Relaxed structures from a DFT study of NEt3 adsorbed on bare Cu(111)

They can include metastable forms and reference structures, such as a clean host or a free molecule. Learned potentials proposed many of the starting structures, and made any amorphous part.

A slab (C6Cu64H15N), relaxed in r2SCAN+rVV10 with the first 32 atoms held:
86
Lattice="10.07 0 0 -5.035 8.7209 0 0 0 27" pbc="T T F"
Cu 0 1.454 5
Cu 2.518 1.454 5
Cu 5.035 1.454 5
Cu 7.553 1.454 5
Cu -1.259 3.634 5
Cu 1.259 3.634 5
Cu 3.776 3.634 5
Cu 6.294 3.634 5
Cu -2.518 5.814 5
Cu 0 5.814 5
Cu 2.518 5.814 5
Cu 5.035 5.814 5
Cu -3.776 7.994 5
Cu -1.259 7.994 5
Cu 1.259 7.994 5
Cu 3.776 7.994 5
Cu 1.259 0.727 7.056
Cu 3.776 0.727 7.056
Cu 6.294 0.727 7.056
Cu 8.811 0.727 7.056
Cu 0 2.907 7.056
Cu 2.518 2.907 7.056
Cu 5.035 2.907 7.056
Cu 7.553 2.907 7.056
Cu -1.259 5.087 7.056
Cu 1.259 5.087 7.056
Cu 3.776 5.087 7.056
Cu 6.294 5.087 7.056
Cu -2.518 7.267 7.056
Cu 0 7.267 7.056
Cu 2.518 7.267 7.056
Cu 5.035 7.267 7.056
Cu 2.478 0.021 9.1
Cu 4.998 0.024 9.093
Cu 7.516 0.02 9.1
Cu 10.032 0.022 9.106
Cu 1.218 2.201 9.1
Cu 3.741 2.203 9.093
Cu 6.254 2.204 9.092
Cu 8.775 2.201 9.101
Cu -0.038 4.383 9.098
Cu 2.481 4.381 9.096
Cu 4.997 4.379 9.093
Cu 7.513 4.381 9.094
Cu -1.296 6.562 9.097
Cu 1.22 6.563 9.099
Cu 3.738 6.565 9.101
Cu 6.256 6.564 9.1
Cu -0.047 1.49 11.138
Cu 2.48 1.488 11.117
Cu 4.987 1.482 11.13
Cu 7.493 1.487 11.117
Cu -1.31 3.67 11.126
Cu 1.212 3.668 11.128
Cu 3.729 3.66 11.132
Cu 6.245 3.661 11.13
Cu -2.561 5.835 11.128
Cu -0.049 5.842 11.137
Cu 2.464 5.837 11.126
Cu 4.988 5.829 11.117
Cu -3.818 8.017 11.137
Cu -1.298 8.02 11.124
Cu 1.203 8.021 11.128
Cu 3.72 8.019 11.137
H -0.081 1.488 13.163
H 3.738 7.991 13.163
H -3.8 8.052 13.155
H 2.519 1.226 14.068
H 7.706 1.647 14.076
H 4.746 5.929 14.061
C -0.208 1.409 14.29
C 3.875 7.915 14.288
C -3.801 8.198 14.283
H -1.479 3.114 14.446
H 3.034 5.962 14.438
H -1.688 8.444 14.429
C 2.45 0.304 14.649
N 10.027 0.026 14.675
H 0.616 1.988 14.707
C 8.538 2.045 14.659
C 3.987 6.449 14.65
H -3.71 7.194 14.696
H 2.963 8.336 14.711
H 2.447 0.552 15.713
H 8.324 1.912 15.722
H 4.214 6.323 15.712

A slab (C6Cu64H15N), relaxed in r2SCAN+rVV10 with the first 32 atoms held:
86
Lattice="10.07 0 0 -5.035 8.7209 0 0 0 27" pbc="T T F"
Cu 0 1.454 5
Cu 2.518 1.454 5
Cu 5.035 1.454 5
Cu 7.553 1.454 5
Cu -1.259 3.634 5
Cu 1.259 3.634 5
Cu 3.776 3.634 5
Cu 6.294 3.634 5
Cu -2.518 5.814 5
Cu 0 5.814 5
Cu 2.518 5.814 5
Cu 5.035 5.814 5
Cu -3.776 7.994 5
Cu -1.259 7.994 5
Cu 1.259 7.994 5
Cu 3.776 7.994 5
Cu 1.259 0.727 7.056
Cu 3.776 0.727 7.056
Cu 6.294 0.727 7.056
Cu 8.811 0.727 7.056
Cu 0 2.907 7.056
Cu 2.518 2.907 7.056
Cu 5.035 2.907 7.056
Cu 7.553 2.907 7.056
Cu -1.259 5.087 7.056
Cu 1.259 5.087 7.056
Cu 3.776 5.087 7.056
Cu 6.294 5.087 7.056
Cu -2.518 7.267 7.056
Cu 0 7.267 7.056
Cu 2.518 7.267 7.056
Cu 5.035 7.267 7.056
Cu 2.479 0.019 9.089
Cu 4.995 0.023 9.089
Cu 7.517 0.018 9.086
Cu 10.034 0.021 9.085
Cu 1.219 2.203 9.086
Cu 3.738 2.202 9.093
Cu 6.257 2.204 9.093
Cu 8.776 2.203 9.09
Cu -0.038 4.406 9.136
Cu 2.483 4.381 9.086
Cu 4.996 4.384 9.094
Cu 7.513 4.382 9.092
Cu -1.277 6.548 9.139
Cu 1.199 6.551 9.136
Cu 3.739 6.563 9.088
Cu 6.258 6.563 9.089
Cu -0.043 1.474 11.112
Cu 2.468 1.484 11.12
Cu 4.987 1.49 11.123
Cu 7.503 1.478 11.118
Cu 1.229 3.65 11.103
Cu -1.32 3.654 11.101
Cu 3.733 3.659 11.129
Cu 6.237 3.66 11.127
Cu -2.588 5.837 11.117
Cu 2.49 5.833 11.099
Cu 4.987 5.843 11.131
Cu -3.83 8.021 11.119
Cu -1.311 8.035 11.104
Cu 1.216 8.041 11.097
Cu 3.734 8.024 11.117
Cu -0.06 5.84 11.389
H -1.411 3.597 13.239
H -1.317 8.168 13.228
H 1.153 4.05 13.516
H 2.131 6.198 13.465
H 1.139 7.64 13.516
N 0.096 5.837 13.714
H -1.969 5.825 13.982
C 1.294 6.668 13.997
C -0.833 3.524 14.173
C 0.367 4.448 14.171
H -0.494 2.49 14.256
C -1.338 7.844 14.28
C -1.112 6.354 14.405
H -2.328 8.094 14.663
H -0.6 8.442 14.815
H -1.52 3.729 14.994
H 0.777 4.476 15.189
H -1.06 6.084 15.471
C 1.682 6.881 15.457
H 2.523 7.577 15.483
H 2.006 5.964 15.948
H 0.874 7.319 16.045

A slab (C6Cu64H15N), relaxed in r2SCAN+rVV10 with the first 32 atoms held:
86
Lattice="10.07 0 0 -5.035 8.7209 0 0 0 27" pbc="T T F"
Cu 0 1.454 5
Cu 2.518 1.454 5
Cu 5.035 1.454 5
Cu 7.553 1.454 5
Cu -1.259 3.634 5
Cu 1.259 3.634 5
Cu 3.776 3.634 5
Cu 6.294 3.634 5
Cu -2.518 5.814 5
Cu 0 5.814 5
Cu 2.518 5.814 5
Cu 5.035 5.814 5
Cu -3.776 7.994 5
Cu -1.259 7.994 5
Cu 1.259 7.994 5
Cu 3.776 7.994 5
Cu 1.259 0.727 7.056
Cu 3.776 0.727 7.056
Cu 6.294 0.727 7.056
Cu 8.811 0.727 7.056
Cu 0 2.907 7.056
Cu 2.518 2.907 7.056
Cu 5.035 2.907 7.056
Cu 7.553 2.907 7.056
Cu -1.259 5.087 7.056
Cu 1.259 5.087 7.056
Cu 3.776 5.087 7.056
Cu 6.294 5.087 7.056
Cu -2.518 7.267 7.056
Cu 0 7.267 7.056
Cu 2.518 7.267 7.056
Cu 5.035 7.267 7.056
Cu 2.479 0.019 9.089
Cu 4.996 0.022 9.089
Cu 7.515 0.018 9.087
Cu 10.033 0.022 9.085
Cu 1.218 2.204 9.086
Cu 3.738 2.199 9.09
Cu 6.258 2.203 9.092
Cu 8.775 2.203 9.091
Cu -0.037 4.408 9.138
Cu 2.481 4.382 9.088
Cu 4.996 4.384 9.091
Cu 7.514 4.381 9.09
Cu -1.276 6.548 9.14
Cu 1.198 6.552 9.137
Cu 3.737 6.562 9.089
Cu 6.259 6.564 9.085
Cu -0.044 1.475 11.116
Cu 2.467 1.485 11.118
Cu 4.988 1.489 11.122
Cu 7.502 1.477 11.12
Cu 1.223 3.648 11.109
Cu -1.316 3.655 11.101
Cu 3.733 3.655 11.12
Cu 6.237 3.66 11.122
Cu -2.585 5.837 11.11
Cu 2.48 5.836 11.101
Cu 4.991 5.842 11.118
Cu -3.831 8.02 11.114
Cu -1.308 8.034 11.102
Cu 1.215 8.038 11.108
Cu 3.731 8.027 11.116
Cu -0.049 5.84 11.422
H -1.536 3.579 13.206
H 2.645 5.679 13.205
H -1.261 8.254 13.204
H -2.144 5.868 13.749
H 0.97 4.011 13.751
N -0.051 5.839 13.775
H 1.021 7.636 13.75
C -1.076 3.553 14.206
C 2.44 6.093 14.204
C -1.518 7.869 14.203
C 0.135 4.458 14.298
C -1.34 6.368 14.297
C 1.052 6.69 14.298
H -0.767 2.521 14.381
H 3.181 6.876 14.376
H -2.566 8.118 14.374
H -1.855 3.808 14.924
H 2.609 5.291 14.923
H -0.909 8.416 14.923
H 0.434 4.53 15.357
H -1.428 6.073 15.355
H 0.84 6.913 15.356

A slab (C6Cu64H15N), relaxed in r2SCAN+rVV10 with the first 32 atoms held:
86
Lattice="10.07 0 0 -5.035 8.7209 0 0 0 27" pbc="T T F"
Cu 0 1.454 5
Cu 2.518 1.454 5
Cu 5.035 1.454 5
Cu 7.553 1.454 5
Cu -1.259 3.634 5
Cu 1.259 3.634 5
Cu 3.776 3.634 5
Cu 6.294 3.634 5
Cu -2.518 5.814 5
Cu 0 5.814 5
Cu 2.518 5.814 5
Cu 5.035 5.814 5
Cu -3.776 7.994 5
Cu -1.259 7.994 5
Cu 1.259 7.994 5
Cu 3.776 7.994 5
Cu 1.259 0.727 7.056
Cu 3.776 0.727 7.056
Cu 6.294 0.727 7.056
Cu 8.811 0.727 7.056
Cu 0 2.907 7.056
Cu 2.518 2.907 7.056
Cu 5.035 2.907 7.056
Cu 7.553 2.907 7.056
Cu -1.259 5.087 7.056
Cu 1.259 5.087 7.056
Cu 3.776 5.087 7.056
Cu 6.294 5.087 7.056
Cu -2.518 7.267 7.056
Cu 0 7.267 7.056
Cu 2.518 7.267 7.056
Cu 5.035 7.267 7.056
Cu 2.478 0.022 9.097
Cu 5 0.022 9.094
Cu 7.515 0.02 9.095
Cu 10.03 0.022 9.095
Cu 1.221 2.2 9.097
Cu 3.737 2.201 9.099
Cu 6.256 2.2 9.096
Cu 8.774 2.204 9.102
Cu -0.04 4.381 9.1
Cu 2.479 4.384 9.094
Cu 4.996 4.383 9.095
Cu 7.516 4.383 9.106
Cu -1.302 6.561 9.103
Cu 1.224 6.564 9.092
Cu 3.737 6.565 9.092
Cu 6.258 6.562 9.102
Cu -0.047 1.478 11.131
Cu 2.468 1.482 11.135
Cu 4.983 1.477 11.129
Cu 7.504 1.474 11.123
Cu -1.305 3.656 11.145
Cu 1.216 3.658 11.124
Cu 3.721 3.66 11.126
Cu 6.234 3.653 11.113
Cu -2.57 5.842 11.148
Cu -0.038 5.848 11.11
Cu 2.471 5.844 11.127
Cu 4.975 5.844 11.117
Cu -3.828 8.03 11.125
Cu -1.304 8.031 11.12
Cu 1.211 8.022 11.131
Cu 3.727 8.022 11.131
H -2.77 5.738 13.133
H -1.382 3.793 13.33
H 5.432 4.286 13.716
H 6.409 2.815 13.785
H 0.356 5.521 13.852
H -1.481 6.575 14.001
H 0.975 3.894 14.068
H -3.474 7.911 14.102
C -2.424 6.053 14.175
C 5.853 3.535 14.393
C -1.142 4.033 14.406
C 0.258 4.62 14.462
H 5.612 6.596 14.731
C -3.452 7.017 14.73
H 5.015 3.003 14.849
H -1.165 3.076 14.933
N -2.162 4.886 14.973
C 6.734 4.169 15.465
H 0.531 4.865 15.49
H -3.192 7.314 15.748
H 7.101 3.397 16.147
H 6.145 4.862 16.069

A slab (C6Cu64H15N), relaxed in rev-vdW-DF2 with the first 32 atoms held:
86
Lattice="10.204 0 0 -5.102 8.8369 0 0 0 27.3591" pbc="T T F"
Cu 0 1.473 5.066
Cu 2.551 1.473 5.066
Cu 5.102 1.473 5.066
Cu 7.653 1.473 5.066
Cu -1.276 3.682 5.066
Cu 1.276 3.682 5.066
Cu 3.826 3.682 5.066
Cu 6.378 3.682 5.066
Cu -2.551 5.891 5.066
Cu 0 5.891 5.066
Cu 2.551 5.891 5.066
Cu 5.102 5.891 5.066
Cu -3.826 8.1 5.066
Cu -1.276 8.1 5.066
Cu 1.276 8.1 5.066
Cu 3.826 8.1 5.066
Cu 1.276 0.737 7.15
Cu 3.826 0.737 7.15
Cu 6.378 0.737 7.15
Cu 8.928 0.737 7.15
Cu 0 2.946 7.15
Cu 2.551 2.946 7.15
Cu 5.102 2.946 7.15
Cu 7.653 2.946 7.15
Cu -1.276 5.155 7.15
Cu 1.276 5.155 7.15
Cu 3.826 5.155 7.15
Cu 6.378 5.155 7.15
Cu -2.551 7.364 7.15
Cu 0 7.364 7.15
Cu 2.552 7.364 7.15
Cu 5.102 7.364 7.15
Cu 2.515 0.019 9.218
Cu 5.068 0.022 9.212
Cu 7.62 0.019 9.218
Cu 10.169 0.02 9.222
Cu 1.239 2.229 9.218
Cu 3.795 2.231 9.212
Cu 6.341 2.231 9.211
Cu 8.896 2.228 9.219
Cu -0.035 4.439 9.217
Cu 2.518 4.438 9.215
Cu 5.067 4.435 9.212
Cu 7.617 4.437 9.213
Cu -1.309 6.647 9.216
Cu 1.24 6.648 9.217
Cu 3.792 6.65 9.219
Cu 6.343 6.649 9.218
Cu -0.04 1.504 11.283
Cu 2.519 1.502 11.265
Cu 5.06 1.498 11.281
Cu 7.601 1.503 11.265
Cu -1.32 3.713 11.275
Cu 1.235 3.712 11.277
Cu 3.785 3.705 11.282
Cu 6.335 3.706 11.281
Cu -2.589 5.91 11.276
Cu -0.043 5.916 11.286
Cu 2.504 5.912 11.275
Cu 5.06 5.904 11.265
Cu -3.863 8.12 11.282
Cu -1.31 8.123 11.273
Cu 1.226 8.124 11.277
Cu 3.777 8.123 11.283
H -0.024 1.489 13.378
H -3.874 8.113 13.367
H 3.784 8.137 13.376
H 2.659 1.018 14.406
H 7.956 1.85 14.418
H 4.586 6.022 14.397
C -0.099 1.415 14.515
C 3.89 8.099 14.512
C -3.894 8.212 14.505
H 2.865 6.229 14.737
H -1.761 8.258 14.724
H -1.206 3.237 14.752
N 10.171 0.016 14.895
C 2.485 0.076 14.944
H 0.796 1.923 14.896
C 3.863 6.642 14.946
H -3.9 7.181 14.881
H 3.003 8.618 14.899
C 8.859 2.166 14.96
H 2.47 0.278 16.026
H 8.69 2.041 16.041
H 4.059 6.549 16.026

A slab (C6Cu64H15N), relaxed in vdW-DF2 with the first 32 atoms held:
86
Lattice="10.6168 0 0 -5.3084 9.1944 0 0 0 28.4661" pbc="T T F"
Cu 0 1.533 5.271
Cu 2.655 1.533 5.271
Cu 5.308 1.533 5.271
Cu 7.963 1.533 5.271
Cu -1.327 3.831 5.271
Cu 1.327 3.831 5.271
Cu 3.981 3.831 5.271
Cu 6.636 3.831 5.271
Cu -2.655 6.13 5.271
Cu 0 6.13 5.271
Cu 2.655 6.13 5.271
Cu 5.308 6.13 5.271
Cu -3.981 8.428 5.271
Cu -1.327 8.428 5.271
Cu 1.327 8.428 5.271
Cu 3.981 8.428 5.271
Cu 1.327 0.766 7.439
Cu 3.981 0.766 7.439
Cu 6.636 0.766 7.439
Cu 9.289 0.766 7.439
Cu 0 3.065 7.439
Cu 2.655 3.065 7.439
Cu 5.308 3.065 7.439
Cu 7.963 3.065 7.439
Cu -1.327 5.363 7.439
Cu 1.327 5.363 7.439
Cu 3.981 5.363 7.439
Cu 6.636 5.363 7.439
Cu -2.655 7.662 7.439
Cu 0 7.662 7.439
Cu 2.655 7.662 7.439
Cu 5.308 7.662 7.439
Cu 2.631 0.014 9.587
Cu 5.284 0.016 9.585
Cu 7.937 0.014 9.587
Cu 10.592 0.014 9.591
Cu 1.302 2.314 9.587
Cu 3.96 2.315 9.584
Cu 6.608 2.315 9.584
Cu 9.265 2.314 9.588
Cu -0.025 4.613 9.588
Cu 2.631 4.611 9.586
Cu 5.283 4.608 9.584
Cu 7.936 4.611 9.585
Cu -1.351 6.909 9.588
Cu 1.301 6.91 9.589
Cu 3.956 6.91 9.588
Cu 6.611 6.909 9.588
Cu 5.283 1.547 11.748
Cu -0.026 1.556 11.734
Cu 2.638 1.552 11.73
Cu 7.927 1.552 11.729
Cu 3.957 3.845 11.748
Cu 6.61 3.845 11.748
Cu -1.355 3.852 11.741
Cu 1.303 3.85 11.742
Cu -2.676 6.139 11.742
Cu 2.625 6.14 11.741
Cu 5.284 6.134 11.73
Cu -3.999 8.439 11.734
Cu -1.346 8.442 11.741
Cu 1.296 8.442 11.743
Cu 3.949 8.438 11.735
Cu -0.026 6.145 11.751
H -0.089 1.504 14.121
H 4.021 8.425 14.123
H -4.027 8.525 14.117
H 2.694 1.044 15.243
C -0.119 1.437 15.236
H 4.803 6.346 15.249
C 4.097 8.43 15.237
C -4.067 8.585 15.232
H 8.34 1.869 15.253
H -1.234 3.256 15.53
H 3.08 6.555 15.53
H -1.933 8.642 15.519
N 10.588 0.021 15.649
H 0.774 1.949 15.594
H -4.069 7.557 15.591
H 3.209 8.947 15.599
C 2.516 0.087 15.735
C 9.26 2.192 15.743
C 4.064 6.98 15.742
H 2.468 0.249 16.815
H 9.146 2.067 16.823
H 4.232 6.941 16.821
